Relaxed structures: I41md TaP(001) on Pm-3m LuMg(100)

5 cells of TaP(001) on 4 of LuMg(100), with [120] along [010]; the film is strained by +0.0% and +0.0% in the plane and +0.2% along its normal. The learned potential PET-MAD placed the film on the substrate, for up to three pairs of terminations. DFT then relaxed up to 6 Å on each side of the interface, with the rest of the substrate held and the rest of the film rigid, and the same atoms of each slab alone.

The interface (16 Lu, 16 Mg, 25 P and 25 Ta atoms), relaxed in r2SCAN+rVV10:
82
Lattice="7.4193 0 0 0 7.4193 0 0 0 40.96" pbc="T T F"
Mg 1.855 1.851 6.726
Mg 5.565 1.851 6.726
Mg 1.855 5.561 6.726
Mg 5.565 5.561 6.726
Lu 0.001 3.709 8.626
Lu 3.711 3.709 8.626
Lu 0.001 7.418 8.626
Lu 3.711 7.418 8.626
Mg 1.857 1.853 10.475
Mg 5.566 1.853 10.475
Mg 1.857 5.562 10.475
Mg 5.566 5.562 10.475
Lu 0 0 12.291
Lu 3.71 0 12.291
Lu 0 3.71 12.291
Lu 3.71 3.71 12.291
Mg 1.855 1.855 14.146
Mg 5.564 1.855 14.146
Mg 1.855 5.564 14.146
Mg 5.564 5.564 14.146
Lu 3.752 3.72 15.975
Lu 7.409 3.75 15.978
Lu 3.721 7.377 15.973
Lu 7.373 7.404 15.98
Mg 5.557 1.855 17.591
Mg 1.862 5.567 17.588
Mg 1.852 1.846 17.77
Mg 5.557 5.555 18.237
Lu 4.032 0.851 19.983
Lu 7.081 2.829 19.986
Lu 2.859 4.039 19.984
Lu 0.833 7.061 19.985
Ta 1.846 1.839 22.003
Ta 6.272 0.349 22.089
Ta 4.837 3.327 22.089
Ta 0.362 4.835 22.1
Ta 3.327 6.261 22.099
P 4.05 1.112 22.906
P 7.06 2.564 22.907
P 2.592 4.038 22.915
P 5.554 5.548 22.935
P 1.098 7.059 22.914
Ta 2.588 0.348 24.825
Ta 5.555 1.837 24.823
Ta 1.102 3.327 24.825
Ta 4.066 4.801 24.843
Ta 7.044 6.293 24.843
P 0.365 1.101 25.776
P 3.325 2.575 25.776
P 6.294 4.062 25.781
P 1.845 5.547 25.781
P 4.816 7.032 25.781
Ta 4.071 1.095 27.667
Ta 7.038 2.579 27.667
Ta 2.587 4.063 27.667
Ta 5.554 5.547 27.667
Ta 1.103 7.031 27.667
P 6.296 0.353 28.612
P 1.845 1.837 28.612
P 4.812 3.321 28.612
P 0.361 4.805 28.612
P 3.329 6.289 28.612
Ta 0.365 1.089 30.487
Ta 3.333 2.573 30.487
Ta 6.301 4.057 30.487
Ta 1.849 5.541 30.487
Ta 4.817 7.025 30.487
P 2.592 0.348 31.454
P 5.559 1.832 31.454
P 1.108 3.316 31.454
P 4.076 4.8 31.454
P 7.043 6.283 31.454
Ta 6.302 0.346 33.394
Ta 1.851 1.83 33.394
Ta 4.818 3.314 33.394
Ta 0.367 4.798 33.394
Ta 3.335 6.282 33.394
P 4.074 1.088 34.308
P 7.042 2.572 34.308
P 2.59 4.056 34.308
P 5.558 5.54 34.308
P 1.107 7.023 34.308

The strained slab of I41md TaP(001) alone (25 P and 25 Ta atoms), relaxed in r2SCAN+rVV10:
50
Lattice="7.4193 0 0 0 7.4193 0 0 0 25.6" pbc="T T F"
Ta 6.296 0.343 6.641
Ta 1.846 1.827 6.644
Ta 4.81 3.311 6.644
Ta 0.359 4.798 6.642
Ta 3.327 6.28 6.64
P 4.07 1.085 7.444
P 7.037 2.57 7.441
P 2.585 4.055 7.444
P 5.552 5.537 7.444
P 1.102 7.022 7.445
Ta 2.586 0.344 9.361
Ta 5.554 1.827 9.36
Ta 1.102 3.311 9.36
Ta 4.07 4.795 9.361
Ta 7.037 6.279 9.361
P 0.36 1.086 10.312
P 3.328 2.57 10.312
P 6.295 4.053 10.311
P 1.844 5.537 10.312
P 4.812 7.021 10.312
Ta 4.07 1.086 12.195
Ta 7.037 2.57 12.195
Ta 2.586 4.053 12.195
Ta 5.554 5.537 12.195
Ta 1.102 7.021 12.195
P 6.296 0.344 13.14
P 1.844 1.828 13.14
P 4.812 3.312 13.14
P 0.36 4.795 13.14
P 3.328 6.279 13.14
Ta 0.365 1.08 15.015
Ta 3.332 2.564 15.015
Ta 6.3 4.048 15.015
Ta 1.848 5.531 15.015
Ta 4.816 7.015 15.015
P 2.591 0.338 15.982
P 5.559 1.822 15.982
P 1.107 3.306 15.982
P 4.075 4.79 15.982
P 7.043 6.274 15.982
Ta 6.301 0.337 17.922
Ta 1.85 1.82 17.922
Ta 4.818 3.304 17.922
Ta 0.366 4.788 17.922
Ta 3.334 6.272 17.922
P 4.073 1.078 18.837
P 7.041 2.562 18.837
P 2.59 4.046 18.837
P 5.557 5.53 18.837
P 1.106 7.014 18.837

The interface (16 Lu, 16 Mg, 25 P and 25 Ta atoms), relaxed in r2SCAN+rVV10:
82
Lattice="7.4193 0 0 0 7.4193 0 0 0 40.32" pbc="T T F"
Lu 0.003 0.003 6.651
Lu 3.713 0.003 6.651
Lu 0.003 3.712 6.651
Lu 3.713 3.712 6.651
Mg 1.857 1.858 8.475
Mg 5.567 1.858 8.475
Mg 1.857 5.568 8.475
Mg 5.567 5.568 8.475
Lu 3.707 0.002 10.301
Lu 7.417 0.002 10.301
Lu 3.707 3.712 10.301
Lu 7.417 3.712 10.301
Mg 1.855 1.855 12.127
Mg 5.564 1.855 12.127
Mg 1.855 5.564 12.127
Mg 5.564 5.564 12.127
Lu 0 0 13.982
Lu 3.71 0 13.982
Lu 0 3.71 13.982
Lu 3.71 3.71 13.982
Mg 1.747 5.657 15.841
Mg 5.641 5.685 15.781
Mg 1.715 1.726 15.939
Mg 5.72 1.748 15.881
Lu 3.735 3.68 17.449
Lu 3.763 7.357 17.442
Lu 7.339 3.852 17.466
Lu 0.128 7.305 19.238
Mg 2.907 1.554 19.736
Mg 5.815 2.636 19.689
Mg 1.752 4.494 19.73
Mg 4.739 5.665 19.699
Ta 0.803 2.137 21.548
Ta 6.822 5.044 21.529
Ta 2.345 6.588 21.541
Ta 5.29 0.6 21.551
Ta 3.811 3.598 21.593
P 3.058 1.384 22.423
P 6.023 2.841 22.425
P 1.599 4.35 22.429
P 4.576 5.803 22.414
P 0.106 7.296 22.363
Ta 1.583 0.621 24.309
Ta 4.553 2.104 24.325
Ta 0.105 3.59 24.329
Ta 3.079 5.08 24.324
Ta 6.048 6.559 24.307
P 6.784 1.362 25.261
P 2.327 2.85 25.267
P 5.304 4.333 25.266
P 0.847 5.819 25.261
P 3.816 7.301 25.264
Ta 3.074 1.365 27.148
Ta 6.042 2.849 27.148
Ta 1.591 4.333 27.148
Ta 4.558 5.817 27.148
Ta 0.107 7.301 27.148
P 5.3 0.623 28.093
P 0.849 2.107 28.093
P 3.816 3.591 28.093
P 6.784 5.075 28.093
P 2.332 6.559 28.093
Ta 6.789 1.359 29.968
Ta 2.337 2.843 29.968
Ta 5.305 4.327 29.968
Ta 0.853 5.811 29.968
Ta 3.821 7.295 29.968
P 1.596 0.618 30.935
P 4.563 2.102 30.935
P 0.112 3.586 30.935
P 3.08 5.07 30.935
P 6.047 6.553 30.935
Ta 5.306 0.616 32.875
Ta 0.855 2.1 32.875
Ta 3.822 3.584 32.875
Ta 6.79 5.068 32.875
Ta 2.338 6.552 32.875
P 3.078 1.358 33.79
P 6.046 2.842 33.79
P 1.594 4.326 33.79
P 4.562 5.81 33.79
P 0.11 7.293 33.79
